Relaxed structures: amorphous SiO2/HfO2 with an oxide layer of 50% Li and 50% Nd

Each slab has the added oxide between SiO2 below and HfO2 above. Learned potentials melted, quenched and relaxed it. DFT then relaxed only its middle, for up to 12 steps.

A slab (Hf24Li4Nd4O104Si24), relaxed in r2SCAN:
160
Lattice="10.5 0 0 0 10.5 0 0 0 28" pbc="T T F"
O 5.884 4.93 5.035
O 6.747 2.186 5.122
O 7.482 9.965 5.188
O 4.007 6.961 5.32
O 6.456 7.503 5.333
O 4.28 2.982 5.484
O 2.08 8.963 5.528
O 2.395 1.121 5.604
Si 5.82 3.424 5.691
O 1.711 3.65 5.688
O 1.597 6.34 5.657
Si 5.43 6.338 5.763
Si 7.099 0.85 5.988
Si 2.645 7.499 6.009
O 8.898 7.745 6.046
Si 7.484 8.54 6
Si 2.865 2.581 6.124
O 9.919 5.189 6.107
Si 1.023 4.974 6.299
Si 1.762 10.338 6.358
O 0.201 0.15 6.688
O 5.765 0.5 6.888
Si 9.241 6.435 6.936
O 8.332 1.097 7.008
O 6.34 3.605 7.232
O 5.428 6.012 7.378
O 7.07 8.876 7.548
O 7.943 5.783 7.628
O 2.886 7.628 7.614
O 3.097 2.569 7.724
Si 9.657 0.679 7.818
O 2.472 10.2 7.802
O 1.308 4.886 7.901
Si 6.574 5.019 8.015
O 10.321 6.966 8.058
Si 6.027 9.979 8.138
Si 3.154 8.936 8.536
O 10.076 2.051 8.613
O 4.735 9.194 8.666
Si 0.537 5.762 9.012
O 9.613 10.303 9.218
O 6.677 0.156 9.414
Si 3.081 2.56 9.356
O 6.487 5.209 9.597
O 10.11 4.571 9.731
Si 0.011 2.981 9.832
O 2.406 8.783 9.941
O 1.604 2.798 9.951
O 3.959 3.801 9.96
O 3.693 1.222 10.113
O 1.54 6.351 10.07
Li 5.286 7.291 10.162
Si 9.716 0.469 10.759
Si 6.753 10.046 10.916
O 9.788 2.101 11.008
Si 2.205 7.534 11.008
O 7.16 3.155 11.138
Si 6.829 4.688 11.113
O 6.491 8.503 11.204
O 8.242 0.02 11.392
O 3.733 7.189 11.392
Si 4.107 3.991 11.577
Si 4.178 1.008 11.69
O 5.741 0.462 11.793
O 0.242 10.29 11.759
O 5.366 4.984 11.869
O 7.875 5.698 11.858
O 1.143 7.685 12.205
O 4.459 2.529 12.25
O 2.73 4.433 12.279
O 3.341 0.036 12.619
Nd 9.507 8.679 12.782
Nd 7.341 2.099 13.132
Li 0.694 6.12 13.201
Nd 5.098 7.685 13.192
Si 8.003 5.598 13.537
O 1.645 2.392 13.719
Si 2.342 3.809 13.773
O 8.045 4.057 13.948
O 9.348 6.493 13.924
O 8.161 10.494 13.958
O 6.749 6.446 14.107
Nd 1.779 0.217 14.273
O 1.475 5.008 14.451
O 3.753 3.946 14.638
O 0 8.868 14.729
O 3.783 7.061 14.971
O 5.425 9.219 14.956
O 6.026 1.569 15.089
Hf 7.072 10.215 15.49
Li 6.426 5.973 15.927
Hf 9.694 7.412 15.889
Hf 4.678 2.769 16.013
Hf 2.665 5.778 15.953
O 3.056 1.581 16.157
O 8.042 8.586 16.245
O 2.471 9.569 16.225
O 0.875 6.523 16.549
Hf 4.272 8.465 16.553
O 6.238 4.037 16.672
O 8.34 5.909 16.698
O 3.505 4.372 17.136
O 7.724 0.687 17.225
O 5.875 7.437 17.215
O 0.37 0.708 17.505
O 3.075 7.16 17.484
Hf 2.36 0.41 17.704
Hf 7.792 4.309 17.793
O 4.581 10.138 17.769
O 9.518 3.17 17.956
O 9.767 7.82 18.003
Hf 7.611 7.609 18.136
O 4.825 2.268 18.172
Hf 9.267 1.298 18.402
Hf 1.249 7.418 18.465
Hf 6.081 0.632 18.621
Li 0.621 3.992 18.809
Hf 3.71 3.719 18.925
O 2.228 2.428 19.007
O 1.922 9.278 18.997
O 7.332 2.279 19.104
O 1.816 5.569 19.115
O 7.327 5.766 19.063
O 7.143 9.39 19.059
O 0.474 0.555 20.69
O 5.725 0.552 20.692
O 0.47 4.042 20.7
O 5.721 4.042 20.694
O 0.472 7.541 20.689
O 5.723 7.542 20.687
O 2.999 0.545 20.881
O 8.249 0.549 20.888
O 2.995 4.041 20.894
O 8.246 4.045 20.897
O 2.995 7.539 20.878
O 8.246 7.547 20.885
Hf 1.879 2.292 21.18
Hf 7.13 2.296 21.182
Hf 1.878 5.79 21.179
Hf 7.131 5.795 21.176
Hf 1.883 9.293 21.167
Hf 7.133 9.297 21.175
Hf 4.465 0.542 22.271
Hf 9.718 0.546 22.274
Hf 4.466 4.04 22.277
Hf 9.714 4.045 22.283
Hf 4.463 7.54 22.266
Hf 9.715 7.545 22.272
O 5.754 5.794 22.643
O 0.506 9.297 22.634
O 5.754 9.293 22.639
O 0.506 2.292 22.653
O 3.315 2.288 22.706
O 5.754 2.294 22.651
O 8.567 2.295 22.71
O 0.505 5.797 22.651
O 3.316 5.795 22.703
O 8.565 5.8 22.705
O 3.316 9.29 22.692
O 8.567 9.296 22.703

A slab (Hf24Li4Nd4O104Si24), relaxed in r2SCAN:
160
Lattice="10.5 0 0 0 10.5 0 0 0 29" pbc="T T F"
O 0.84 8.941 5.45
O 9.098 7.178 5.692
O 3.725 9.862 5.713
O 5.346 7.885 5.769
O 6.382 10.398 5.904
O 1.665 0.791 6.017
O 8.989 4.465 5.955
O 8.192 1.866 6.109
O 4.191 5.452 6.145
O 2.261 3.598 6.181
O 6.791 5.821 6.17
Si 9.937 8.491 6.229
Si 2.143 9.735 6.154
Si 5.168 9.394 6.337
O 8.937 9.77 6.319
Si 8.383 5.905 6.439
Si 7.77 0.373 6.618
Si 5.375 6.476 6.567
Si 1.586 2.216 6.779
Si 9.028 3.075 6.806
O 0.037 2.566 6.985
Si 2.922 4.879 6.973
O 1.899 6.135 7.212
O 2.336 8.826 7.515
O 10.449 7.977 7.683
Si 1.474 7.513 7.992
O 5.347 9.317 7.965
O 8.534 5.994 8.064
O 7.542 0.557 8.213
O 2.355 1.893 8.165
O 5.153 6.781 8.165
O 8.458 3.424 8.304
O 3.437 4.273 8.404
Si 5.214 8.133 9.08
Si 2.932 2.97 9.219
Si 8.52 4.809 9.175
O 1.622 7.245 9.615
Si 7.285 10.319 9.681
O 6.632 8.784 9.792
O 4.108 2.188 9.963
O 7.073 4.723 10.002
O 1.711 3.383 10.214
O 4.142 8.109 10.226
O 8.705 10.33 10.443
O 6.327 0.866 10.494
O 9.325 5.18 10.527
Li 0.692 5.031 10.858
O 0.485 1.112 11.017
O 0.344 9 11.007
Si 4.905 1.326 11.07
Si 1.315 7.735 11.199
Si 7.765 5.186 11.404
Si 10.02 10.333 11.386
Si 1.122 2.505 11.516
O 4.107 10.468 11.508
O 7.388 6.752 11.646
Si 4.091 8.86 11.676
O 0.752 6.509 12.046
O 2.603 8.354 12.127
O 0.142 3.519 12.204
O 5.02 2.382 12.322
O 2.427 2.295 12.442
O 5.342 8.358 12.59
O 7.857 4.318 12.719
Si 6.74 7.505 12.936
O 9.696 10.361 12.956
Si 3.659 2.994 13.209
O 3.894 4.592 13.359
Nd 10.066 5.062 13.638
O 7.877 8.295 13.752
O 6.209 6.301 13.883
O 6.57 0.263 14.148
Nd 6.259 2.568 14.433
O 3.941 2.306 14.594
Hf 8.521 10.362 14.607
Hf 4.563 5.868 14.861
Nd 1.617 9.017 15.146
O 8.416 1.932 15.155
O 1.157 4.602 15.165
O 2.737 6.763 15.299
O 3.653 9.814 15.263
O 0.134 7.019 15.397
O 8.66 4.532 15.613
Hf 5.599 9.707 15.658
O 10.325 10.458 15.727
O 5.337 4.394 15.88
Si 1.375 5.999 15.88
Li 3.427 1.357 16.003
Nd 8.186 7.034 16.03
O 5.434 7.496 16.07
O 7.721 9.321 16.12
Si 8.722 3.074 16.299
O 5.509 1.128 16.403
O 9.936 2.624 17.231
O 2.044 1.759 17.393
O 7.434 2.949 17.421
Hf 0.294 0.763 17.536
O 1.499 6.111 17.499
O 1.398 9.379 17.544
O 6.899 5.904 17.681
O 5.552 9.433 17.772
Hf 5.722 4.207 17.881
O 9.133 7.161 18.13
Li 0.361 7.652 18.083
Hf 5.442 7.458 18.184
O 4.323 5.591 18.335
Hf 5.465 0.834 18.373
O 4.517 2.727 18.509
O 9.328 0.768 18.904
O 3.711 7.872 19.07
Hf 2.66 2.284 19.202
Hf 2.528 6.026 19.206
O 3.804 0.408 19.308
Hf 8.435 2.545 19.297
Hf 8.189 5.914 19.308
Hf 2.423 9.399 19.293
O 9.335 4.284 19.423
Li 8.222 9.869 19.567
O 1.341 0.707 19.704
O 6.873 0.951 19.701
O 1.914 4.14 19.66
O 6.742 4.159 19.692
O 6.703 7.507 19.732
O 1.32 7.66 19.776
O 2.686 2.439 21.395
O 7.935 2.45 21.386
O 2.688 5.945 21.393
O 7.938 5.936 21.386
O 2.684 9.441 21.394
O 7.932 9.438 21.385
O 0.16 2.443 21.581
O 5.408 2.443 21.581
O 0.163 5.944 21.585
O 5.411 5.942 21.579
O 0.158 9.443 21.58
O 5.407 9.443 21.582
Hf 1.278 0.693 21.876
Hf 6.524 0.693 21.869
Hf 1.28 4.193 21.877
Hf 6.531 4.192 21.872
Hf 1.28 7.694 21.878
Hf 6.527 7.693 21.868
Hf 3.946 2.441 22.977
Hf 9.193 2.442 22.97
Hf 3.948 5.941 22.974
Hf 9.193 5.94 22.972
Hf 3.942 9.441 22.977
Hf 9.191 9.441 22.969
O 2.651 0.691 23.348
O 7.901 0.694 23.334
O 2.657 4.194 23.346
O 7.904 4.194 23.347
O 2.654 7.694 23.35
O 7.902 7.69 23.338
O 5.094 0.692 23.401
O 10.341 0.692 23.398
O 5.098 4.192 23.399
O 10.345 4.19 23.4
O 5.097 7.691 23.398
O 10.343 7.694 23.402

A slab (Hf24Li4Nd4O104Si24), relaxed in r2SCAN:
160
Lattice="10.5 0 0 0 10.5 0 0 0 28" pbc="T T F"
O 9.739 0.756 5.072
O 1.187 9.284 5.202
O 9.006 8.667 5.4
O 8.738 3.546 5.499
O 8.251 6.157 5.484
Si 10.173 9.781 5.658
O 3.973 8.956 5.801
O 6.047 0.08 5.917
O 2.245 6.961 5.859
Si 9.345 2.083 5.983
O 5.645 2.652 6.009
O 3.972 4.904 6.008
O 6.487 8.022 6.07
Si 2.411 8.58 6.074
Si 8.047 7.609 6.197
Si 8.325 4.835 6.421
O 3.032 2.526 6.527
Si 5.438 9.182 6.477
O 0.265 2.458 6.649
Si 4.377 3.445 6.64
Si 6.451 1.424 6.721
O 8.058 1.578 6.843
Si 2.793 5.747 6.787
Si 1.647 2.975 7.281
O 1.712 4.614 7.259
O 6.914 4.845 7.268
O 10.213 9.863 7.279
O 9.506 5.06 7.533
O 2.159 9.079 7.61
O 8.411 7.379 7.806
O 3.34 6.514 8.1
O 5.422 9.258 8.12
O 4.755 3.789 8.201
O 0.404 7.352 8.203
Si 0.667 8.96 8.223
O 5.941 1.275 8.254
Si 9.608 6.411 8.432
Si 6.05 4.673 8.649
O 1.731 2.239 8.711
Si 5.942 10.388 9.128
O 5.235 5.788 9.594
Si 3.578 6.101 9.624
O 7.468 10.019 9.56
O 7.065 3.862 9.668
Li 9.155 4.194 9.718
O 0.953 9.224 9.815
O 2.625 4.781 9.908
Si 2.026 3.255 10.02
O 9.433 6.01 9.969
O 4.894 10.425 10.337
O 9.489 1.08 10.531
O 0.471 3.299 10.541
O 3.015 7.377 10.476
Si 8.126 0.226 10.875
O 3.138 2.517 10.905
Si 1.907 8.517 10.979
O 7.022 1.445 11.102
Si 7.057 3.042 11.123
Si 9.993 2.334 11.44
O 8.653 3.395 11.515
O 2.75 9.754 11.703
O 5.624 3.43 11.799
Si 4.335 10.223 11.834
Si 4.183 2.704 12.137
O 0.963 7.96 12.142
O 8.243 9.774 12.12
Nd 9.912 6.368 12.309
O 4.365 1.171 12.613
O 1.068 4.888 12.639
O 0.162 1.878 12.804
O 5.081 9.173 12.767
Li 1.27 0.275 13.149
O 3.458 3.587 13.277
Si 2.399 4.896 13.558
O 3.24 6.237 13.589
O 7.875 2.683 14.027
Nd 7.079 9.578 14.123
O 9.191 5.308 14.265
Nd 3.399 8.322 14.494
O 8.884 8.052 14.601
Nd 10.101 3.253 14.665
O 1.704 10.005 14.803
O 1.852 4.382 15.009
O 5.977 1.171 15.119
Li 0.191 8.762 15.08
Si 6.943 2.473 15.289
Li 3.435 2.986 15.26
O 5.341 8.978 15.388
Hf 8.971 6.514 15.811
O 6.339 3.779 16.112
O 0.497 6.984 16.229
O 3.491 1.401 16.44
O 6.944 6.618 16.414
O 0.048 1.59 16.497
O 7.951 2.002 16.511
O 3.621 6.66 16.508
Hf 5.136 0.034 16.722
O 7.3 9.763 16.728
Hf 1.765 0.202 16.808
O 3.637 4.135 16.82
O 10.482 4.37 16.754
O 3.368 9.369 16.76
O 10.481 9.531 16.803
Hf 1.811 5.376 16.9
Hf 5.299 5.475 16.975
Hf 8.961 0.312 17.286
O 8.908 7.07 17.882
O 5.468 1.658 18.098
Hf 7.096 8.095 18.096
Hf 3.618 2.666 18.18
Hf 0.045 2.948 18.209
Hf 7.173 2.941 18.248
Hf 0.175 8.037 18.194
Hf 3.572 7.991 18.221
O 1.818 1.687 18.32
O 1.852 6.851 18.414
O 5.368 6.909 18.416
O 5.331 9.415 18.527
O 1.8 4.186 18.623
O 5.507 4.237 18.634
O 1.8 9.436 18.635
O 8.908 1.621 18.732
O 8.739 4.149 18.667
O 8.818 9.384 18.742
O 0.075 3.015 20.308
O 3.6 3.016 20.31
O 7.088 3.013 20.314
O 0.09 8.266 20.306
O 3.61 8.268 20.303
O 7.099 8.265 20.308
O 0.09 0.294 20.499
O 3.595 0.295 20.497
O 7.093 0.295 20.506
O 0.092 5.541 20.506
O 3.597 5.543 20.507
O 7.093 5.544 20.512
Hf 1.842 4.435 20.791
Hf 5.345 4.43 20.799
Hf 8.839 4.429 20.797
Hf 1.844 9.684 20.783
Hf 5.346 9.68 20.787
Hf 8.841 9.68 20.79
Hf 0.087 1.767 21.891
Hf 3.592 1.766 21.892
Hf 7.09 1.767 21.899
Hf 0.096 7.019 21.892
Hf 3.6 7.021 21.891
Hf 7.098 7.02 21.898
O 1.84 0.626 22.309
O 5.337 0.62 22.314
O 8.842 0.621 22.317
O 1.834 3.065 22.258
O 5.339 3.063 22.276
O 8.833 3.064 22.274
O 1.846 5.879 22.315
O 5.345 5.875 22.323
O 8.849 5.873 22.321
O 1.851 8.319 22.255
O 5.35 8.317 22.267
O 8.846 8.316 22.269

A slab (Hf24Li4Nd4O104Si24), relaxed in r2SCAN:
160
Lattice="10.5 0 0 0 10.5 0 0 0 28" pbc="T T F"
O 0.157 7.94 5.226
O 8.508 2.124 5.258
O 2.84 7.321 5.308
O 8 7.351 5.269
O 0.565 1.267 5.413
O 2.162 9.77 5.422
O 5.884 2.443 5.498
O 5.411 6.386 5.473
O 3.276 1.653 5.629
O 7.429 4.682 5.626
O 9.048 9.944 5.624
Si 1.643 8.293 5.805
Si 9.534 1 5.891
Si 7.337 3.072 5.932
Si 6.974 6.236 5.945
Si 9.2 8.319 5.875
Si 1.981 0.748 6.038
Si 3.934 6.487 6.167
Si 4.66 1.943 6.447
O 3.195 5.057 6.392
O 4.979 0.571 7.263
O 1.437 8.235 7.402
O 9.583 1.3 7.495
O 7.467 2.858 7.54
O 4.41 3.12 7.537
O 7.012 6.582 7.546
O 9.196 7.953 7.478
O 4.149 7.168 7.609
O 1.915 0.639 7.683
Si 3.121 4.091 7.68
O 1.792 3.168 7.812
O 7.395 0.229 8.11
Si 8.22 1.629 8.298
Si 5.835 0.018 8.516
Si 8.152 7.243 8.506
O 5.465 8.976 8.73
Si 1.863 1.843 8.775
Si 4.445 7.76 9.047
Si 1.431 7.925 8.991
O 8.867 5.874 9.068
O 3.451 4.656 9.175
O 1.011 6.353 9.249
O 2.955 8.268 9.585
O 3.134 2.076 9.745
O 0.625 1.786 9.807
O 8.583 2.204 9.76
O 8.12 8.237 9.789
O 0.339 8.818 9.804
O 5.462 0.711 9.918
Si 10.178 5.782 10.032
O 5.158 6.701 10.047
Si 3.686 3.508 10.32
O 10.281 4.236 10.469
Si 9.952 2.616 10.591
O 5.264 3.2 10.724
Si 9.507 8.441 10.739
Li 6.348 4.959 10.796
Li 4.063 9.908 11.111
O 9.887 6.882 11.227
Si 5.546 1.636 11.287
O 2.941 4.005 11.624
Si 5.196 7.127 11.695
O 5.327 8.704 11.688
O 9.181 9.562 11.793
Li 7.162 9.823 11.772
O 6.873 1.338 12.036
O 4.21 1.144 12.122
O 9.816 2.265 12.139
O 3.693 6.589 12.213
O 6.314 6.148 12.309
Si 3.243 5.069 12.838
Li 7.997 2.311 13.112
O 1.774 5.444 13.367
Nd 10.427 0.44 13.532
O 2.413 10.35 13.508
Si 3.855 0.608 13.673
O 4.389 4.536 13.798
Nd 2.238 7.783 13.988
O 5.04 10.06 14.041
O 0.001 8.662 14.225
O 7.955 3.71 14.495
Nd 10.354 4.604 14.504
O 8.062 1.017 14.585
Nd 6.3 5.432 14.612
O 7.909 8.709 14.684
O 4.071 1.785 14.77
O 8.894 6.391 14.897
O 4.231 7.269 14.918
O 0.333 2.171 14.983
Si 9.297 7.952 15.082
Hf 6.656 10.113 15.118
O 0.988 6.477 15.526
Hf 7.942 2.403 16.069
O 6.061 3.375 16.545
O 5.86 8.947 16.642
O 2.407 1.027 16.69
Hf 4.047 2.309 16.674
O 2.409 3.55 16.676
O 9.6 3.69 16.654
O 9.748 8.406 16.678
O 2.529 8.782 16.656
O 6.598 0.856 16.773
Hf 4.383 7.553 16.802
O 5.548 5.963 16.915
Hf 0.664 2.087 16.985
O 9.301 1.027 17.076
Hf 1.106 7.376 17.22
O 2.932 6.432 17.753
O 4.324 0.894 18.211
Hf 6.192 4.598 18.219
O 7.804 5.842 18.206
Hf 9.622 9.886 18.22
Hf 2.576 10.176 18.209
Hf 2.357 4.65 18.34
O 0.542 5.835 18.345
Hf 5.945 10.09 18.285
Hf 9.35 4.73 18.364
O 0.79 0.626 18.487
O 4.241 3.713 18.645
O 7.781 3.314 18.745
O 4.304 8.806 18.73
O 7.774 9.26 18.747
O 0.746 3.343 18.762
O 0.797 8.7 18.793
O 2.518 4.663 20.418
O 6.015 4.669 20.416
O 9.517 4.663 20.413
O 2.519 9.911 20.417
O 6.016 9.918 20.414
O 9.513 9.914 20.414
O 2.516 2.134 20.61
O 6.015 2.141 20.608
O 9.517 2.137 20.61
O 2.516 7.384 20.611
O 6.016 7.391 20.614
O 9.516 7.386 20.605
Hf 0.767 3.251 20.899
Hf 4.265 3.254 20.899
Hf 7.766 3.255 20.897
Hf 0.766 8.5 20.896
Hf 4.264 8.503 20.901
Hf 7.767 8.505 20.897
Hf 2.515 0.664 22.001
Hf 6.015 0.668 21.998
Hf 9.514 0.666 21.999
Hf 2.515 5.914 22.003
Hf 6.015 5.918 22.002
Hf 9.515 5.917 21.997
O 0.765 1.812 22.429
O 4.265 1.814 22.425
O 7.764 1.815 22.423
O 0.766 4.621 22.371
O 4.267 4.622 22.374
O 7.766 4.623 22.371
O 0.763 7.063 22.426
O 4.263 7.064 22.429
O 7.769 7.065 22.424
O 0.764 9.87 22.368
O 4.267 9.872 22.375
O 7.766 9.873 22.372

A slab (Hf24Li4Nd4O104Si24), relaxed in r2SCAN:
160
Lattice="10.5 0 0 0 10.5 0 0 0 29" pbc="T T F"
O 2.934 7.616 5.375
O 2.021 5.082 5.529
O 2.283 10.496 5.744
O 10.009 3.853 5.894
O 4.697 5.555 5.934
O 1.854 2.555 6.149
O 7.084 4.106 6.15
Si 3.159 6.142 6.059
Si 1.091 3.98 6.327
Si 2.674 8.983 6.257
O 6.705 0.15 6.508
Si 2.622 1.268 6.727
O 4.266 1.364 6.715
Si 8.585 3.684 6.741
O 9.384 10.019 6.704
Si 6.032 5.204 6.824
O 4.204 9.258 6.835
Si 5.177 0.056 7.114
O 8.49 2.088 7.084
O 6.965 6.523 7.077
O 1.292 8.655 7.089
Si 8.154 0.487 7.235
O 9.471 7.399 7.307
Si 10.236 8.835 7.5
O 2.877 6.383 7.647
O 1.141 4.42 7.894
O 8.774 4.814 7.921
Si 8.352 6.4 7.94
O 2.164 1.002 8.287
O 5.543 4.683 8.297
Si 2.068 5.465 8.71
O 5.476 10.496 8.677
O 8.065 0.122 8.813
O 10.206 9.215 9.081
O 7.989 6.753 9.437
O 3.209 4.737 9.621
Si 4.799 5.336 9.599
O 1.138 6.365 9.663
Si 2.608 0.812 9.833
O 4.86 6.871 9.857
Si 9.022 9.923 9.913
O 4.045 1.495 10.013
Si 5.552 0.908 10.066
O 2.717 9.729 10.232
Li 4.957 8.58 10.31
O 6.44 2.228 10.463
O 8.244 8.857 10.837
O 9.635 0.532 10.854
O 5.365 4.62 10.94
Si 8.219 7.244 10.941
O 1.684 1.546 10.973
Si 0.789 6.535 11.248
O 5.929 10.301 11.206
O 9.676 6.672 11.409
Li 2.662 4.311 11.541
O 9.325 2.966 11.73
Si 5.937 3.276 11.659
O 1.371 7.97 11.743
Si 2.625 8.975 11.696
O 7.266 6.543 11.983
Si 9.243 1.451 12.13
O 1.171 5.27 12.121
O 3.994 8.287 12.077
O 4.627 2.549 12.294
Si 1.591 1.179 12.557
O 7.858 0.892 12.78
O 6.832 3.85 12.841
O 2.299 10.209 12.773
Si 6.519 10.43 12.781
Nd 8.951 4.774 12.932
Nd 5.169 6.475 12.972
O 0.063 1.075 13.138
O 7.029 8.973 13.32
O 3.546 4.627 13.374
O 2.388 2.212 13.511
Si 3.834 3.054 13.616
O 5.343 0.357 13.732
Li 1.621 5.071 14.039
O 10.312 6.08 14.627
O 9.661 3.312 14.714
O 6.97 6.861 14.796
Si 7.425 8.466 14.824
O 4.223 7.786 14.88
O 4.566 2.631 14.974
Nd 3.698 9.989 14.959
O 8.97 8.785 15.17
O 1.306 9.289 15.604
Nd 0.049 0.978 15.832
Hf 0.041 7.657 15.769
O 4.793 5.277 15.997
O 6.444 9.022 16.01
Hf 9.824 4.527 16.179
O 1.417 4.561 16.157
Hf 5.484 7.123 16.29
Hf 5.652 3.463 16.408
O 1.987 1.635 16.565
O 7.641 3.902 16.69
O 9.381 6.501 17.116
O 1.548 7.054 17.062
Hf 2.773 5.28 17.331
O 3.629 10.191 17.343
O 6.143 1.785 17.402
O 8.927 0.677 17.467
Li 6.418 10.279 17.52
O 9.978 3.181 17.667
O 4.006 3.535 17.696
O 3.979 7.108 17.728
Hf 2.325 8.728 17.882
Hf 3.272 1.661 18.044
O 6.561 6.733 18.104
Hf 7.928 2.383 18.271
O 0.695 9.718 18.311
Hf 8.419 6.702 18.839
O 5.685 9.312 19.035
O 1.922 4.822 19.072
Hf 9.571 10.343 19.229
O 8.683 8.552 19.326
O 1.909 1.973 19.483
Hf 0.389 3.525 19.459
O 7.022 3.757 19.523
Hf 5.103 7.445 19.454
O 7.438 0.8 19.684
O 3.012 8.286 19.699
O 9.359 5.101 19.788
O 4.492 1.642 19.864
O 9.592 1.897 19.871
Hf 5.589 0.078 20.607
O 4.545 5.666 20.61
Hf 5.524 3.532 20.809
O 7.018 6.859 20.809
O 4.985 8.38 21.248
O 1.458 10.188 21.247
O 1.093 3.544 21.372
O 1.312 6.803 21.387
O 9.469 10.163 21.371
Hf 2.669 1.552 21.509
Hf 8.308 5.231 21.627
O 9.354 7.022 21.625
Hf 8.275 1.409 21.661
O 3.717 3.37 21.662
Hf 2.612 5.164 21.686
Hf 2.9 8.588 21.696
O 6.362 2.11 21.777
O 3.896 0.012 21.934
O 8.964 3.327 21.866
Hf 7.971 8.531 22.032
O 6.968 10.325 22.03
O 6.399 4.744 22.406
Hf 5.526 6.608 22.485
O 3.53 6.755 22.747
Hf 0.276 10.261 22.96
Hf 0.1 3.376 23.066
Hf 0.215 6.914 23.086
O 1.488 1.593 23.172
O 1.569 8.64 23.326
O 9.484 1.411 23.354
O 1.481 5.019 23.395
O 9.505 5.202 23.407
O 6.801 7.735 23.437
O 9.542 8.672 23.511

A slab (Hf24Li4Nd4O104Si24), relaxed in r2SCAN:
160
Lattice="10.5 0 0 0 10.5 0 0 0 29" pbc="T T F"
O 0.076 7.246 5.408
O 2.615 6.814 5.584
O 7.717 6.801 5.937
O 3.907 4.44 5.989
O 1.752 9.341 6.05
O 5.443 2.107 6.075
O 6.523 4.466 6.126
O 3.986 0.092 6.234
O 5.176 6.732 6.226
Si 1.427 7.761 6.16
Si 9.23 7.217 6.337
Si 3.738 6.014 6.417
O 6.92 10.473 6.42
O 9.103 8.836 6.523
Si 5.208 3.607 6.552
Si 6.545 5.991 6.693
Si 5.449 0.635 6.754
Si 2.524 10.424 6.982
O 1.488 1.186 7.208
Si 8.323 10.082 7.191
O 9.348 0.839 7.393
O 10.342 3.313 7.422
O 9.539 5.99 7.381
O 1.266 7.563 7.776
Si 0.108 1.765 7.902
O 3.376 6.123 8.002
O 5.057 3.62 8.168
Si 10.142 4.735 8.202
O 6.45 5.825 8.344
O 5.37 0.556 8.373
O 2.964 9.984 8.501
O 7.96 9.428 8.617
O 1.083 5.178 8.813
Si 2.001 6.512 8.773
O 8.99 4.281 9.187
Si 5.653 4.68 9.231
Si 4.172 0.146 9.379
O 0.413 1.756 9.463
O 3.794 1.622 10.026
O 2.37 7.108 10.184
Si 8.338 9.669 10.213
O 4.421 4.253 10.377
O 6.748 4.663 10.425
O 9.797 10.237 10.498
Si 8.283 4.275 10.601
O 4.235 9.656 10.685
Si 0.402 0.919 10.861
O 8.217 8.146 10.875
O 7.358 0.163 11.114
O 8.274 2.741 11.08
Si 4.332 2.752 11.072
O 1.725 10.476 11.071
O 9.054 5.493 11.355
O 5.777 2.209 11.614
O 0.201 7.543 11.632
Si 1.78 7.068 11.686
Si 9.146 7.063 11.734
Si 7.291 1.682 11.826
Si 2.994 9.804 11.79
O 0.168 1.937 12.034
O 3.352 2.824 12.402
O 1.895 5.69 12.441
O 2.542 8.34 12.406
Li 6.997 8.564 12.514
O 3.506 0.2 13.016
Li 3.509 5.047 13.203
O 8.702 7.238 13.245
O 7.761 1.652 13.376
Nd 0.61 3.706 13.494
Si 3.19 1.663 13.687
O 8.563 4.159 13.752
O 6.319 7.964 14.036
O 1.728 1.803 14.307
Si 8.059 2.829 14.514
Nd 0.147 7.828 14.453
O 5.199 5.399 14.571
O 4.403 1.996 14.694
O 2.548 4.302 14.835
O 0.212 5.709 14.901
Nd 7.421 5.87 14.967
Li 4.561 7.251 15.054
O 6.718 10.366 15.235
O 6.662 3.146 15.311
Si 6.795 8.767 15.363
Hf 4.365 3.942 15.639
O 2.493 7.402 15.565
O 9.209 2.544 15.666
O 8.314 8.181 15.794
Li 0.926 1.088 16.198
Hf 5.946 1.365 16.327
Hf 1.688 5.54 16.321
O 5.782 8.058 16.427
O 0.267 8.179 16.585
O 2.462 10.448 16.578
O 3.593 5.136 17.003
O 4.437 2.567 17.207
Hf 2.199 8.564 17.171
O 7.817 4.939 17.348
O 4.897 0.092 17.401
O 0.252 4.532 17.483
Hf 9.017 3.348 17.631
O 10.37 10.413 17.571
O 7.251 1.972 17.746
Hf 9.231 8.76 17.768
O 7.487 9.752 17.856
Hf 3.188 1.082 18.035
O 1.454 2.038 18.051
O 1.659 6.715 18.103
Hf 5.588 8.886 18.319
O 3.741 8.159 18.372
O 9.332 7.096 18.899
Nd 4.033 5.909 19.117
O 6.238 7.207 19.099
O 9.287 2.058 19.188
Hf 7.644 0.68 19.323
Hf 0.407 0.811 19.27
Hf 0.443 5.638 19.285
Hf 7.521 5.747 19.286
O 2.244 10.356 19.427
O 9.223 4.572 19.712
O 5.936 4.642 19.755
O 2.146 4.731 19.834
O 9.261 9.939 19.771
O 5.925 10.171 19.842
O 0.543 0.703 21.446
O 4.034 0.703 21.445
O 7.54 0.698 21.443
O 7.54 5.944 21.425
O 0.547 5.95 21.427
O 4.03 5.951 21.428
O 0.542 3.421 21.639
O 4.042 3.422 21.639
O 7.541 3.416 21.629
O 0.545 8.675 21.629
O 4.04 8.675 21.629
O 7.542 8.671 21.622
Hf 2.291 4.538 21.917
Hf 5.792 4.532 21.913
Hf 9.292 4.532 21.913
Hf 2.292 9.794 21.926
Hf 5.792 9.788 21.921
Hf 9.293 9.788 21.922
Hf 7.542 1.949 23.029
Hf 0.542 1.951 23.033
Hf 4.042 1.952 23.032
Hf 0.544 7.198 23.013
Hf 4.04 7.2 23.014
Hf 7.542 7.197 23.008
O 2.291 0.656 23.408
O 5.792 0.653 23.399
O 9.291 0.651 23.401
O 2.29 5.905 23.392
O 5.79 5.904 23.379
O 9.293 5.901 23.381
O 2.292 8.348 23.445
O 5.794 8.344 23.44
O 9.29 8.341 23.438
O 2.292 3.1 23.452
O 5.795 3.098 23.451
O 9.288 3.096 23.45
